Relaxed structures from a DFT study of these cases:
- interstitial B in WSi2 (I4/mmm)
- a neutral Si vacancy in WSi2 (I4/mmm)
- B trapped at a vacancy of Si in WSi2 (I4/mmm)
- a neutral W vacancy in WSi2 (I4/mmm)
- B trapped at a vacancy of W in WSi2 (I4/mmm)
- B migration by the interstitial mechanism in WSi2 (I4/mmm)

They can include metastable forms, forms that only their symmetry keeps from distorting, and reference structures, such as a clean host or a free molecule. Many lattices were held, and may come from another functional. Learned potentials proposed many of the starting structures, and made any amorphous part.

A supercell (1 B, 128 Si and 64 W atoms), relaxed in r2SCAN:
193
Lattice="0 12.8529 -7.8052 0 12.8529 7.8052 12.8529 0 7.8052" pbc="T T T"
Si 0 9.64 -5.191
Si -0.001 12.848 -5.196
Si 3.221 12.848 -5.186
Si -0.001 16.07 -5.196
W 1.607 8.035 -3.903
W 4.82 11.246 -3.901
W 1.605 11.251 -3.907
W 1.604 14.459 -3.911
Si 0 6.46 -2.614
Si -0.001 9.644 -2.615
Si 3.214 9.642 -2.614
Si 6.42 12.848 -2.615
Si 0 12.854 -2.613
Si 3.212 12.853 -2.612
Si 0 16.065 -2.613
Si 3.212 16.065 -2.613
Si -0.001 19.274 -2.615
Si 1.633 4.847 -1.276
Si 1.611 8.038 -1.287
Si 4.822 8.035 -1.288
Si 1.606 11.246 -1.289
Si 4.816 11.245 -1.287
Si 8.019 11.236 -1.288
Si 1.605 14.459 -1.288
Si 4.815 14.459 -1.287
Si 7.999 14.459 -1.288
Si 1.606 17.672 -1.289
Si 4.816 17.673 -1.287
Si 1.611 20.88 -1.287
W -0.001 3.188 -0.044
W 3.228 3.226 0.006
W -0.001 6.419 0
W 3.217 6.427 0.003
W 6.429 6.427 0.001
W -0.001 9.638 0
W 3.212 9.639 -0.001
W 6.423 9.638 0
W 9.634 9.639 0.002
W 9.623 12.839 0.006
W 0 12.855 0.01
W 3.208 12.854 0.005
W 6.424 12.851 0.001
W 0 16.063 0.009
W 3.208 16.064 0.004
W 6.424 16.067 0.001
W 9.624 16.079 0.006
W -0.001 19.28 0
W 3.212 19.28 -0.001
W 6.423 19.28 0.001
W -0.001 22.5 0
Si 1.619 1.606 1.3
Si 1.606 4.816 1.289
Si 4.837 4.834 1.296
Si 1.608 8.03 1.287
Si 4.823 8.031 1.288
Si 8.029 8.034 1.288
Si 1.611 11.238 1.284
Si 4.816 11.245 1.289
Si 8.015 11.232 1.296
Si 11.246 11.249 1.288
Si 1.61 14.459 1.294
Si 4.818 14.459 1.289
Si 8.016 14.459 1.297
Si 11.232 14.459 1.3
Si 1.611 17.681 1.284
Si 4.816 17.674 1.289
Si 8.015 17.687 1.297
Si 1.608 20.889 1.287
Si 4.823 20.887 1.288
Si 1.606 24.102 1.288
Si 3.221 3.217 2.62
Si 6.429 3.215 2.616
Si -0.001 6.425 2.614
Si 3.214 6.423 2.615
Si 6.427 6.43 2.615
Si 9.625 6.444 2.607
Si 0 9.623 2.606
Si 3.227 9.621 2.607
Si 6.425 9.635 2.615
Si 9.638 9.642 2.615
Si -0.001 12.839 2.604
Si 9.631 12.848 2.62
Si 3.209 12.853 2.615
Si 6.423 12.85 2.616
Si -0.001 16.079 2.604
Si 3.209 16.065 2.615
Si 6.423 16.068 2.616
Si 9.631 16.07 2.62
Si -0.001 19.296 2.607
Si 3.227 19.297 2.607
Si 6.425 19.283 2.615
Si 9.638 19.276 2.615
Si 3.214 22.495 2.615
Si 6.427 22.488 2.615
W 4.821 1.606 3.903
W 1.605 4.815 3.899
W 4.82 4.819 3.904
W 8.032 4.824 3.901
W 11.232 4.835 3.897
W 1.607 8.03 3.902
W 4.821 8.03 3.903
W 8.031 8.036 3.903
W 11.244 8.035 3.902
W 1.619 11.23 3.897
W 4.82 11.241 3.901
W 8.032 11.246 3.904
W 11.247 11.251 3.899
W 1.582 14.459 3.947
W 4.812 14.459 3.903
W 8.031 14.459 3.903
W 11.248 14.459 3.894
W 1.619 17.688 3.897
W 4.82 17.677 3.901
W 8.032 17.672 3.904
W 11.247 17.668 3.899
W 4.82 20.888 3.903
W 8.031 20.883 3.903
W 11.245 20.883 3.902
W 8.032 24.094 3.901
Si -0.001 12.594 5.147
Si 0 16.325 5.147
Si 6.42 3.217 5.19
Si 9.612 3.24 5.18
Si 3.214 6.423 5.191
Si 6.424 6.428 5.191
Si 9.629 6.44 5.191
Si -0.001 9.606 5.191
Si 3.223 9.625 5.191
Si 6.428 9.637 5.191
Si 9.638 9.643 5.191
Si 3.24 12.825 5.18
Si 6.431 12.848 5.19
Si 9.64 12.853 5.193
Si 3.24 16.093 5.18
Si 6.431 16.07 5.19
Si 9.64 16.065 5.193
Si 3.223 19.293 5.191
Si 6.428 19.281 5.191
Si 9.638 19.276 5.191
Si 6.424 22.49 5.191
Si 9.629 22.478 5.191
B -0.001 14.459 5.854
Si 8.019 4.829 6.517
Si 11.219 4.847 6.529
Si 4.822 8.031 6.517
Si 8.03 8.035 6.517
Si 11.241 8.038 6.518
Si 1.633 11.218 6.529
Si 4.833 11.236 6.517
Si 8.036 11.245 6.518
Si 11.246 11.246 6.516
Si 4.853 14.459 6.517
Si 8.037 14.459 6.519
Si 11.247 14.459 6.517
Si 4.833 17.682 6.517
Si 8.036 17.673 6.518
Si 11.246 17.672 6.516
Si 8.03 20.884 6.517
Si 11.241 20.88 6.518
Si 11.218 24.071 6.529
Si 10.987 1.606 6.562
Si 1.865 14.459 6.562
W 9.634 6.427 7.808
W 3.217 9.639 7.808
W 6.429 9.638 7.806
W 9.64 9.639 7.804
W 3.228 12.839 7.811
W -0.001 12.877 7.76
W 6.428 12.851 7.806
W 9.644 12.854 7.81
W 6.428 16.067 7.806
W 9.644 16.064 7.81
W 9.64 19.28 7.804
Si 11.246 4.816 9.094
Si 8.029 8.031 9.094
Si 11.244 8.03 9.092
Si 4.837 11.232 9.101
Si 8.036 11.245 9.094
Si 11.241 11.238 9.089
Si 4.836 14.459 9.102
Si 8.034 14.459 9.094
Si 11.242 14.459 9.099
Si 8.036 17.674 9.094
Si 11.241 17.681 9.089
Si 11.244 20.889 9.092
Si 9.625 9.621 10.412
Si 6.429 12.85 10.421
Si 9.642 12.853 10.42
Si 9.642 16.065 10.42
W 11.232 11.23 11.703
W 8.04 14.459 11.708
W 11.27 14.459 11.752
Si 9.612 12.825 12.985

A supercell (127 Si and 64 W atoms), relaxed in r2SCAN:
191
Lattice="0 12.8529 -7.8052 0 12.8529 7.8052 12.8529 0 7.8052" pbc="T T T"
Si 0 12.79 -5.187
Si 3.202 12.842 -5.203
Si 0 16.059 -5.195
W 1.648 11.289 -3.87
W 1.602 14.469 -3.904
Si 0 9.64 -2.764
Si 0 6.437 -2.61
Si 3.203 9.64 -2.61
Si 0 12.844 -2.61
Si 3.196 12.837 -2.615
Si 6.423 12.851 -2.612
Si 0 16.064 -2.612
Si 3.211 16.063 -2.612
Si 0 19.285 -2.611
Si 1.605 4.823 -1.293
Si 1.593 8.047 -1.302
Si 4.817 8.035 -1.293
Si 1.593 11.234 -1.302
Si 4.817 11.246 -1.293
Si 8.036 11.244 -1.289
Si 1.605 14.458 -1.293
Si 4.818 14.458 -1.292
Si 8.041 14.452 -1.289
Si 1.604 17.677 -1.289
Si 4.812 17.681 -1.289
Si 1.611 20.882 -1.285
W 0.001 22.494 -0.085
W 0 0.01 -0.007
W 0 3.216 0
W 3.213 3.212 -0.001
W 0 6.423 0.008
W 3.218 6.422 0.003
W 6.428 6.427 -0.001
W 0 9.64 -0.012
W 3.218 9.64 0.008
W 6.424 9.64 0
W 9.63 9.64 -0.007
W 0 12.858 0.008
W 3.218 12.858 0.003
W 6.428 12.854 -0.001
W 9.643 12.85 0
W 0 16.065 0
W 3.213 16.068 -0.001
W 6.426 16.067 -0.001
W 0 19.271 -0.007
W 3.21 19.283 0
Si 1.598 1.588 1.294
Si 1.605 4.819 1.291
Si 4.819 4.821 1.29
Si 1.607 8.033 1.285
Si 4.821 8.035 1.291
Si 8.052 8.043 1.294
Si 11.357 11.136 1.341
Si 1.607 11.247 1.285
Si 4.821 11.246 1.291
Si 8.052 11.238 1.295
Si 11.255 14.441 1.294
Si 1.605 14.462 1.291
Si 4.819 14.459 1.29
Si 8.037 14.456 1.291
Si 1.598 17.692 1.294
Si 4.816 17.677 1.291
Si 8.034 17.674 1.29
Si 4.801 20.895 1.294
Si 1.496 20.997 1.341
Si 1.496 23.989 1.341
Si 3.209 3.208 2.61
Si 6.426 3.214 2.611
Si 0 6.426 2.609
Si 3.213 6.427 2.61
Si 6.432 6.431 2.61
Si 9.651 6.438 2.602
Si 0 9.64 2.604
Si 3.214 9.64 2.609
Si 6.434 9.64 2.61
Si 9.703 9.64 2.619
Si 6.432 12.849 2.61
Si 9.651 12.842 2.602
Si 0 12.854 2.61
Si 3.213 12.854 2.61
Si 0 16.075 2.61
Si 3.209 16.072 2.61
Si 6.426 16.067 2.611
Si 9.644 16.061 2.61
Si 0 19.344 2.619
Si 3.202 19.291 2.602
Si 6.421 19.284 2.61
Si 9.639 19.28 2.61
Si 3.148 22.493 2.618
Si 6.418 22.493 2.61
W 4.819 1.607 3.902
W 8.032 1.609 3.902
W 1.608 4.82 3.902
W 4.821 4.819 3.902
W 8.033 4.821 3.902
W 1.609 8.031 3.895
W 4.82 8.032 3.901
W 8.024 8.037 3.901
W 11.204 7.992 3.936
W 1.609 11.249 3.895
W 4.82 11.248 3.902
W 8.024 11.243 3.901
W 11.204 11.289 3.936
W 1.608 14.461 3.901
W 4.821 14.462 3.902
W 8.033 14.46 3.902
W 11.25 14.469 3.901
W 1.603 17.664 3.901
W 4.819 17.674 3.902
W 8.032 17.672 3.902
W 11.245 17.673 3.902
W 1.649 20.844 3.936
W 4.828 20.891 3.901
W 8.032 20.885 3.901
W 4.828 24.096 3.901
Si 6.426 3.214 5.194
Si 9.642 3.217 5.193
Si 3.212 6.429 5.195
Si 6.43 6.429 5.193
Si 9.656 6.444 5.191
Si 0 9.64 5.189
Si 3.209 9.64 5.194
Si 6.429 9.64 5.194
Si 9.649 9.64 5.195
Si 0 12.849 5.194
Si 9.656 12.837 5.191
Si 3.211 12.852 5.195
Si 6.43 12.851 5.193
Si 0 16.069 5.194
Si 3.211 16.07 5.193
Si 6.426 16.067 5.194
Si 9.642 16.063 5.193
Si 3.196 19.297 5.191
Si 6.423 19.283 5.193
Si 9.641 19.282 5.195
Si 6.424 22.493 5.194
Si 9.644 22.493 5.194
Si 11.249 1.604 6.516
Si 8.035 4.822 6.513
Si 11.247 4.823 6.513
Si 4.816 8.036 6.516
Si 8.036 8.035 6.513
Si 11.259 8.047 6.503
Si 4.816 11.244 6.516
Si 8.036 11.246 6.513
Si 11.259 11.234 6.503
Si 1.611 11.252 6.52
Si 1.604 14.457 6.516
Si 4.812 14.453 6.516
Si 8.035 14.459 6.513
Si 11.247 14.458 6.513
Si 4.818 17.675 6.513
Si 8.041 17.681 6.517
Si 11.249 17.677 6.516
Si 8.036 20.889 6.516
Si 11.242 20.882 6.521
Si 11.242 24.104 6.521
W 9.639 3.212 7.804
W 6.425 6.427 7.804
W 9.635 6.422 7.808
W 3.222 9.64 7.798
W 6.428 9.64 7.805
W 9.635 9.64 7.813
W 3.21 12.851 7.805
W 6.425 12.854 7.804
W 9.634 12.858 7.808
W 6.426 16.067 7.805
W 9.639 16.068 7.804
W 9.643 19.283 7.805
Si 11.247 4.819 9.096
Si 8.031 8.035 9.096
Si 11.246 8.033 9.09
Si 4.801 11.238 9.1
Si 8.031 11.246 9.096
Si 11.245 11.247 9.09
Si 4.816 14.456 9.096
Si 8.034 14.459 9.096
Si 11.247 14.462 9.096
Si 8.037 17.677 9.096
Si 11.255 17.692 9.1
Si 11.357 20.998 9.146
Si 9.639 9.64 10.415
Si 6.421 12.849 10.415
Si 9.639 12.854 10.415
Si 9.644 16.072 10.415
W 11.243 8.031 11.7
W 8.032 11.248 11.707
W 11.244 11.249 11.7
W 11.245 14.461 11.707
W 11.25 17.665 11.706
Si 9.641 12.852 13

A supercell (1 B, 127 Si and 64 W atoms), relaxed in r2SCAN:
192
Lattice="0 12.8529 -7.8052 0 12.8529 7.8052 12.8529 0 7.8052" pbc="T T T"
W 0 12.851 -7.804
Si 0 12.842 -5.195
Si 3.201 12.841 -5.195
Si 0 16.064 -5.194
B 0.001 9.64 -5.039
W 1.59 8.05 -3.916
W 1.59 11.23 -3.916
W 4.817 11.245 -3.903
W 1.605 14.457 -3.903
W 4.818 14.457 -3.904
Si 0 9.64 -2.66
Si 0 6.433 -2.619
Si 3.206 9.64 -2.619
Si 0 12.846 -2.619
Si 3.204 12.844 -2.617
Si 6.426 12.852 -2.613
Si 0 16.066 -2.613
Si 3.212 16.066 -2.613
Si 0 19.283 -2.611
Si 1.606 4.821 -1.292
Si 1.6 8.039 -1.299
Si 4.818 8.034 -1.292
Si 1.6 11.24 -1.299
Si 4.818 11.245 -1.292
Si 8.037 11.245 -1.288
Si 1.606 14.458 -1.292
Si 4.818 14.458 -1.291
Si 8.037 14.455 -1.287
Si 1.605 17.677 -1.288
Si 4.815 17.677 -1.287
Si 1.605 20.887 -1.281
W 0 3.213 -0.001
W 3.212 3.213 0
W 0 6.427 -0.003
W 3.212 6.428 -0.002
W 6.426 6.428 0
W 0 9.64 0.001
W 3.212 9.64 -0.003
W 6.427 9.64 0
W 9.642 9.64 0.001
W 9.643 12.849 0.002
W 0 12.852 -0.003
W 3.212 12.851 -0.002
W 6.426 12.852 0
W 0 16.067 0
W 3.212 16.066 0
W 6.426 16.066 0
W 0 19.282 0.001
W 3.209 19.284 0.002
W 0 22.493 -0.008
W 3.211 22.493 0.001
Si 1.605 1.598 1.29
Si 1.606 4.82 1.289
Si 4.819 4.82 1.289
Si 1.605 8.034 1.287
Si 4.82 8.034 1.289
Si 8.042 8.035 1.29
Si 1.605 11.245 1.287
Si 4.82 11.246 1.288
Si 8.042 11.244 1.29
Si 11.302 11.191 1.321
Si 1.606 14.46 1.288
Si 4.819 14.459 1.289
Si 8.036 14.456 1.29
Si 11.248 14.451 1.29
Si 1.605 17.682 1.29
Si 4.817 17.676 1.29
Si 8.034 17.673 1.289
Si 1.551 20.942 1.321
Si 4.811 20.888 1.29
Si 1.551 24.044 1.321
Si 3.212 3.211 2.612
Si 6.426 3.213 2.613
Si 0 6.428 2.612
Si 3.213 6.427 2.612
Si 6.429 6.428 2.612
Si 9.652 6.439 2.61
Si 0 9.64 2.613
Si 3.212 9.64 2.612
Si 6.428 9.64 2.611
Si 9.651 9.64 2.61
Si 9.652 12.841 2.61
Si 0 12.852 2.612
Si 3.212 12.852 2.612
Si 6.429 12.851 2.612
Si 0 16.068 2.611
Si 3.212 16.068 2.612
Si 6.426 16.066 2.613
Si 9.641 16.064 2.612
Si 0 19.291 2.61
Si 3.201 19.291 2.61
Si 6.424 19.281 2.612
Si 9.64 19.28 2.612
Si 3.202 22.493 2.61
Si 6.425 22.492 2.611
W 8.034 1.606 3.902
W 1.606 4.819 3.902
W 4.819 4.82 3.903
W 8.035 4.822 3.902
W 11.247 4.822 3.902
W 1.607 8.033 3.902
W 4.82 8.033 3.902
W 8.035 8.034 3.902
W 11.263 8.05 3.889
W 1.607 11.246 3.901
W 4.82 11.246 3.902
W 8.035 11.245 3.902
W 11.263 11.23 3.89
W 1.606 14.46 3.902
W 4.819 14.459 3.903
W 8.035 14.457 3.902
W 11.247 14.457 3.902
W 1.605 17.675 3.902
W 4.818 17.675 3.902
W 8.033 17.673 3.902
W 11.246 17.672 3.902
W 4.818 20.887 3.902
W 8.033 20.886 3.902
Si 6.426 3.213 5.192
Si 9.64 3.214 5.192
Si 3.211 6.428 5.194
Si 6.427 6.427 5.192
Si 9.649 6.436 5.188
Si 0 9.64 5.201
Si 3.21 9.64 5.194
Si 6.427 9.64 5.192
Si 9.646 9.64 5.186
Si 0 12.85 5.194
Si 9.649 12.844 5.188
Si 3.211 12.851 5.194
Si 6.427 12.852 5.192
Si 0 16.067 5.192
Si 3.213 16.067 5.192
Si 6.426 16.066 5.192
Si 9.64 16.066 5.192
Si 3.204 19.288 5.188
Si 6.426 19.28 5.192
Si 9.641 19.281 5.194
Si 6.426 22.493 5.192
Si 9.643 22.493 5.194
Si 11.248 1.603 6.517
Si 8.035 4.822 6.514
Si 11.247 4.821 6.513
Si 4.816 8.034 6.517
Si 8.035 8.034 6.513
Si 11.253 8.04 6.507
Si 1.605 11.245 6.524
Si 4.816 11.245 6.517
Si 8.034 11.245 6.514
Si 11.253 11.24 6.507
Si 1.605 14.456 6.517
Si 4.815 14.455 6.518
Si 8.035 14.458 6.514
Si 11.247 14.458 6.514
Si 4.818 17.674 6.514
Si 8.038 17.677 6.518
Si 11.248 17.677 6.517
Si 8.037 20.887 6.517
Si 11.247 20.887 6.524
Si 11.247 24.098 6.524
W 9.641 3.213 7.805
W 6.426 6.428 7.805
W 9.641 6.428 7.803
W 6.426 9.64 7.805
W 9.64 9.64 7.802
W 3.209 12.849 7.807
W 6.426 12.852 7.805
W 9.641 12.851 7.803
W 6.426 16.066 7.805
W 9.641 16.066 7.805
W 9.644 19.283 7.807
Si 11.247 4.82 9.094
Si 8.033 8.034 9.094
Si 11.247 8.034 9.092
Si 4.811 11.244 9.095
Si 8.033 11.246 9.094
Si 11.247 11.245 9.092
Si 4.817 14.456 9.095
Si 8.034 14.459 9.094
Si 11.247 14.46 9.094
Si 8.036 17.676 9.095
Si 11.248 17.682 9.095
Si 11.302 20.941 9.127
Si 9.641 9.64 10.417
Si 6.424 12.851 10.417
Si 9.64 12.852 10.417
Si 9.641 16.068 10.417
W 11.246 8.033 11.707
W 8.033 11.246 11.707
W 11.246 11.246 11.707
W 11.246 14.46 11.707
Si 9.642 12.851 12.999

A supercell (128 Si and 63 W atoms), relaxed in r2SCAN:
191
Lattice="0 12.8529 -7.8052 0 12.8529 7.8052 12.8529 0 7.8052" pbc="T T T"
Si -0.001 9.639 -5.194
Si -0.001 12.854 -5.197
Si 3.214 12.854 -5.194
Si 0 16.068 -5.194
W 1.606 8.034 -3.899
W 4.819 11.246 -3.899
W 1.602 11.251 -3.907
W 1.602 14.456 -3.907
W 4.819 14.461 -3.899
W 1.607 17.673 -3.899
Si -0.001 6.423 -2.614
Si -0.001 9.635 -2.611
Si 3.213 9.64 -2.614
Si -0.001 12.853 -2.62
Si 3.218 12.854 -2.611
Si 6.43 12.854 -2.614
Si -0.001 16.072 -2.611
Si 3.213 16.067 -2.614
Si -0.001 19.284 -2.613
Si 1.616 4.813 -1.294
Si 1.608 8.029 -1.288
Si 4.821 8.032 -1.289
Si 1.609 11.244 -1.289
Si 4.824 11.245 -1.288
Si 8.04 11.237 -1.294
Si 1.609 14.463 -1.289
Si 4.824 14.462 -1.288
Si 8.04 14.47 -1.294
Si 1.608 17.678 -1.288
Si 4.821 17.675 -1.289
Si 1.616 20.895 -1.294
W -0.001 3.203 0
W 3.219 3.22 0
W -0.001 6.405 0
W 3.212 6.43 0
W 6.426 6.427 0
W -0.001 9.637 0
W 3.212 9.641 0
W 6.423 9.641 0
W 9.633 9.634 0
W -0.001 12.853 0
W 3.216 12.853 0
W 6.448 12.853 0
W 9.65 12.854 0
W -0.001 16.07 0
W 3.212 16.066 0
W 6.423 16.066 0
W -0.001 19.302 0
W 3.211 19.277 0
W -0.001 22.505 0
Si 1.562 1.563 1.253
Si 1.616 4.813 1.294
Si 4.817 4.819 1.288
Si 1.608 8.029 1.288
Si 4.821 8.032 1.289
Si 8.035 8.036 1.288
Si 1.609 11.244 1.289
Si 4.824 11.245 1.288
Si 8.04 11.237 1.294
Si 11.29 11.291 1.253
Si 11.29 14.416 1.253
Si 1.609 14.463 1.289
Si 4.824 14.462 1.288
Si 8.04 14.47 1.294
Si 1.608 17.678 1.288
Si 4.821 17.675 1.289
Si 8.034 17.671 1.288
Si 1.616 20.894 1.294
Si 4.817 20.889 1.288
Si 1.562 24.144 1.253
Si 3.196 3.197 2.606
Si 6.426 3.215 2.614
Si -0.001 6.423 2.614
Si 3.214 6.427 2.614
Si 6.426 6.427 2.615
Si 9.638 6.427 2.614
Si -0.001 9.635 2.611
Si 3.213 9.64 2.614
Si 6.426 9.639 2.614
Si 9.656 9.657 2.606
Si -0.001 12.854 2.62
Si 3.218 12.854 2.611
Si 6.43 12.854 2.614
Si 9.638 12.854 2.611
Si -0.001 16.072 2.611
Si 3.213 16.067 2.614
Si 6.426 16.068 2.614
Si 9.656 16.05 2.605
Si -0.001 19.284 2.614
Si 3.214 19.28 2.614
Si 6.426 19.28 2.615
Si 9.638 19.28 2.614
Si 3.196 22.51 2.606
Si 6.426 22.492 2.614
W 4.817 4.819 3.902
W 8.034 4.819 3.904
W 1.606 8.034 3.899
W 4.817 8.035 3.904
W 8.034 8.035 3.901
W 11.245 8.034 3.906
W 4.819 11.246 3.899
W 8.033 11.246 3.906
W 1.602 11.251 3.907
W 11.25 11.251 3.898
W 1.602 14.456 3.907
W 4.819 14.461 3.899
W 8.033 14.461 3.906
W 11.25 14.456 3.898
W 1.606 17.673 3.899
W 4.817 17.672 3.904
W 8.034 17.672 3.901
W 11.245 17.673 3.906
W 4.817 20.888 3.901
W 8.034 20.888 3.904
Si 6.426 3.215 5.192
Si 9.656 3.197 5.2
Si 3.214 6.428 5.192
Si 6.426 6.427 5.191
Si 9.638 6.427 5.192
Si -0.001 9.639 5.194
Si 6.425 9.639 5.192
Si 9.639 9.64 5.191
Si 3.196 9.657 5.2
Si -0.001 12.854 5.198
Si 3.214 12.854 5.194
Si 6.422 12.854 5.192
Si 9.634 12.854 5.194
Si -0.001 16.068 5.194
Si 3.196 16.05 5.2
Si 6.426 16.068 5.192
Si 9.639 16.067 5.191
Si 3.214 19.28 5.191
Si 6.426 19.28 5.191
Si 9.638 19.28 5.192
Si 6.426 22.492 5.192
Si 9.656 22.51 5.2
Si 8.034 4.819 6.518
Si 11.236 4.813 6.511
Si 4.817 8.036 6.518
Si 8.031 8.032 6.517
Si 11.244 8.029 6.517
Si 4.811 11.237 6.511
Si 8.027 11.245 6.517
Si 11.243 11.244 6.516
Si 4.811 14.47 6.511
Si 8.028 14.462 6.517
Si 11.243 14.463 6.516
Si 4.817 17.671 6.518
Si 8.031 17.675 6.517
Si 11.244 17.678 6.517
Si 8.034 20.889 6.517
Si 11.236 20.895 6.511
Si 11.29 1.563 6.552
Si 1.562 11.291 6.552
Si 1.562 14.416 6.552
Si 11.29 24.144 6.552
W 9.632 3.221 7.805
W 6.426 6.427 7.805
W 9.64 6.43 7.805
W 3.219 9.634 7.805
W 6.429 9.641 7.805
W 9.64 9.641 7.805
W 3.201 12.854 7.805
W 6.404 12.854 7.805
W 9.636 12.853 7.805
W 6.429 16.066 7.805
W 9.64 16.066 7.805
W 9.64 19.277 7.805
Si 11.236 4.813 9.099
Si 8.031 8.032 9.094
Si 11.244 8.029 9.093
Si 4.811 11.237 9.099
Si 8.027 11.245 9.093
Si 11.243 11.244 9.094
Si 4.811 14.47 9.099
Si 8.028 14.462 9.093
Si 11.243 14.463 9.094
Si 8.031 17.675 9.094
Si 11.244 17.678 9.093
Si 11.236 20.895 9.099
Si 9.639 9.64 10.419
Si 6.422 12.854 10.419
Si 9.634 12.853 10.416
Si 9.639 16.067 10.419
W 11.245 8.034 11.704
W 8.033 11.246 11.704
W 11.25 11.251 11.712
W 8.033 14.461 11.704
W 11.25 14.456 11.712
W 11.245 17.673 11.704
Si 9.638 12.853 12.999

A supercell (1 B, 128 Si and 63 W atoms), relaxed in r2SCAN:
192
Lattice="0 12.8529 -7.8052 0 12.8529 7.8052 12.8529 0 7.8052" pbc="T T T"
B 0 11.201 -5.765
Si -0.001 9.344 -5.15
Si 3.235 12.875 -5.185
Si 0 13.095 -5.226
Si 0 16.103 -5.198
W 1.595 11.235 -3.921
W 4.814 11.246 -3.899
W 1.609 14.472 -3.901
W 4.82 14.463 -3.898
Si 0 6.407 -2.604
Si 0 9.618 -2.595
Si 3.208 9.639 -2.61
Si 3.203 12.849 -2.615
Si 0 12.863 -2.619
Si 6.427 12.855 -2.615
Si 0 16.084 -2.608
Si 3.221 16.078 -2.61
Si -0.001 19.283 -2.613
Si 1.618 4.817 -1.295
Si 1.613 8.021 -1.28
Si 4.819 8.031 -1.287
Si 1.614 11.243 -1.293
Si 4.823 11.245 -1.287
Si 8.028 11.237 -1.299
Si 1.612 14.468 -1.29
Si 4.821 14.461 -1.288
Si 8.027 14.481 -1.3
Si 1.61 17.678 -1.288
Si 4.824 17.672 -1.29
Si 1.613 20.896 -1.292
W 0 3.228 -0.009
W 0 6.412 -0.002
W 3.212 6.429 0.002
W 6.424 6.425 0.001
W 0 9.638 -0.005
W 3.211 9.639 -0.001
W 6.423 9.64 -0.001
W 9.62 9.621 0.003
W 0 12.85 -0.007
W 3.215 12.853 -0.001
W 6.448 12.853 0
W 9.639 12.868 -0.007
W 0 16.071 -0.003
W 3.212 16.067 -0.001
W 6.421 16.065 -0.001
W -0.001 19.306 0
W 3.216 19.276 -0.004
W 0 22.523 0.045
W 3.232 22.474 0.003
Si 1.572 1.597 1.231
Si 11.04 11.263 1.216
Si 11.28 14.45 1.231
Si 1.812 24.116 1.216
Si 1.619 4.822 1.291
Si 4.817 4.818 1.288
Si 1.608 8.031 1.291
Si 4.818 8.031 1.289
Si 8.024 8.028 1.288
Si 1.608 11.245 1.291
Si 4.819 11.245 1.288
Si 8.012 11.237 1.293
Si 1.608 14.461 1.289
Si 4.821 14.461 1.287
Si 8.031 14.479 1.293
Si 1.614 17.669 1.284
Si 4.825 17.67 1.288
Si 8.035 17.671 1.288
Si 1.645 20.86 1.283
Si 4.828 20.881 1.288
Si 3.199 3.204 2.604
Si 6.425 3.214 2.613
Si 0 6.43 2.615
Si 3.215 6.429 2.615
Si 6.423 6.424 2.615
Si 9.626 6.414 2.614
Si 0 9.637 2.613
Si 3.212 9.641 2.616
Si 6.422 9.636 2.617
Si 9.627 9.629 2.621
Si 0 12.853 2.62
Si 3.216 12.853 2.611
Si 6.426 12.857 2.616
Si 9.617 12.875 2.62
Si 0 16.067 2.61
Si 3.215 16.064 2.613
Si 6.428 16.067 2.613
Si 9.653 16.058 2.604
Si 0 19.243 2.613
Si 3.226 19.267 2.614
Si 6.429 19.277 2.615
Si 9.637 19.282 2.615
Si 3.225 22.482 2.621
Si 6.43 22.489 2.617
W 1.607 4.824 3.906
W 4.818 4.819 3.902
W 8.032 4.815 3.902
W 1.605 8.039 3.905
W 4.818 8.035 3.903
W 8.032 8.029 3.906
W 11.23 8.011 3.914
W 1.602 11.249 3.913
W 4.821 11.245 3.901
W 8.039 11.246 3.906
W 11.257 11.235 3.884
W 1.603 14.459 3.904
W 4.821 14.461 3.897
W 8.032 14.463 3.907
W 11.243 14.472 3.904
W 1.61 17.673 3.896
W 4.82 17.668 3.903
W 8.034 17.672 3.902
W 11.245 17.677 3.906
W 1.622 20.863 3.914
W 4.82 20.882 3.906
W 8.034 20.888 3.903
Si 6.425 3.217 5.19
Si 9.654 3.195 5.199
Si 3.215 6.429 5.191
Si 6.425 6.422 5.19
Si 9.62 6.407 5.199
Si -0.001 9.636 5.203
Si 6.427 9.637 5.19
Si 9.644 9.639 5.196
Si 3.199 9.656 5.201
Si 9.649 12.849 5.191
Si 0 12.864 5.204
Si 3.219 12.858 5.189
Si 6.425 12.855 5.19
Si 3.198 16.048 5.199
Si 0 16.074 5.189
Si 6.427 16.07 5.19
Si 9.631 16.078 5.196
Si 3.232 19.261 5.2
Si 6.427 19.275 5.19
Si 9.637 19.282 5.191
Si 6.425 22.49 5.19
Si 9.653 22.509 5.201
Si 11.296 1.572 6.542
Si 8.03 4.816 6.518
Si 11.234 4.817 6.51
Si 4.835 8.02 6.509
Si 8.033 8.031 6.518
Si 11.239 8.021 6.525
Si 4.824 11.237 6.506
Si 8.029 11.245 6.519
Si 11.238 11.243 6.512
Si 1.549 11.311 6.543
Si 1.555 14.425 6.542
Si 4.825 14.481 6.505
Si 8.031 14.461 6.517
Si 11.24 14.468 6.515
Si 4.822 17.669 6.518
Si 8.028 17.672 6.516
Si 11.242 17.678 6.517
Si 8.017 20.873 6.509
Si 11.238 20.896 6.513
Si 11.304 24.164 6.543
W 9.629 3.223 7.803
W 6.428 6.425 7.806
W 9.64 6.429 7.807
W 6.428 9.64 7.805
W 9.642 9.639 7.805
W 3.213 12.868 7.798
W 6.404 12.853 7.805
W 9.637 12.853 7.804
W 3.223 16.076 7.803
W 6.431 16.065 7.804
W 9.64 16.067 7.804
W 9.636 19.276 7.801
Si 11.233 4.822 9.096
Si 8.034 8.031 9.094
Si 11.244 8.031 9.096
Si 4.84 11.237 9.099
Si 8.034 11.245 9.093
Si 11.244 11.245 9.096
Si 4.821 14.479 9.098
Si 8.031 14.461 9.092
Si 11.244 14.461 9.094
Si 8.027 17.67 9.093
Si 11.238 17.669 9.09
Si 11.207 20.86 9.088
Si 9.64 9.641 10.421
Si 6.426 12.857 10.421
Si 9.636 12.854 10.416
Si 9.637 16.064 10.418
W 11.247 8.039 11.71
W 8.031 11.245 11.706
W 11.25 11.249 11.718
W 8.031 14.461 11.702
W 11.249 14.459 11.709
W 11.242 17.673 11.701
Si 9.632 12.858 12.994
